Relaxed crystal structures

Sr4Ru2O9 (P321), relaxed in r2SCAN:
{"group": "P321", "cell": {"a": 9.653, "c": 8.107}, "sites": [["Sr", "3e", 0.3239, 0, 0], ["Sr", "3f", 0.3491, 0, 0.5], ["Sr", "6g", 0.018, 0.6819, 0.2466], ["Ru", "2c", 0, 0, 0.1717], ["Ru", "2d", "1/3", "2/3", 0.0728], ["Ru", "2d", "1/3", "2/3", 0.4146], ["O", "3e", 0.8456, 0, 0], ["O", "6g", 0.0096, 0.177, 0.7189], ["O", "6g", 0.1623, 0.5155, 0.2456], ["O", "6g", 0.1754, 0.684, 0.961], ["O", "6g", 0.1739, 0.6871, 0.5273]]}

Sr2Ru3O8 (C2/m), relaxed in r2SCAN:
{"group": "C2/m", "cell": {"a": 11.507, "b": 6.345, "c": 5.272, "beta": 110.9}, "sites": [["Sr", "4i", 0.2804, 0, 0.8296], ["Ru", "2a", 0, 0, 0], ["Ru", "4h", 0, 0.2569, 0.5], ["O", "4i", 0.0929, 0, 0.4059], ["O", "4i", 0.3993, 0, 0.529], ["O", "8j", 0.0982, 0.2154, 0.8869]]}

Zn3Ru4O12 (Im-3), relaxed in r2SCAN:
{"group": "Im-3", "cell": {"a": 7.434}, "sites": [["Zn", "6b", 0, 0.5, 0.5], ["Ru", "8c", 0.25, 0.25, 0.25], ["O", "24g", 0, 0.1894, 0.3113]]}

ZnRu2O6 (P42/mnm), relaxed in r2SCAN:
{"group": "P4_2/mnm", "cell": {"a": 4.592, "c": 9.074}, "sites": [["Zn", "2a", 0, 0, 0], ["Ru", "4e", 0, 0, 0.3296], ["O", "4f", 0.3165, 0.3165, 0], ["O", "8j", 0.2983, 0.2983, 0.3247]]}

ZnRu4O10 (P42/mnm), relaxed in r2SCAN:
{"group": "P4_2/mnm", "cell": {"a": 4.53, "c": 15.425}, "sites": [["Zn", "2a", 0, 0, 0], ["Ru", "4e", 0, 0, 0.1987], ["Ru", "4e", 0, 0, 0.4005], ["O", "4f", 0.3104, 0.3104, 0], ["O", "8j", 0.3046, 0.3046, 0.2023], ["O", "8j", 0.296, 0.296, 0.3919]]}
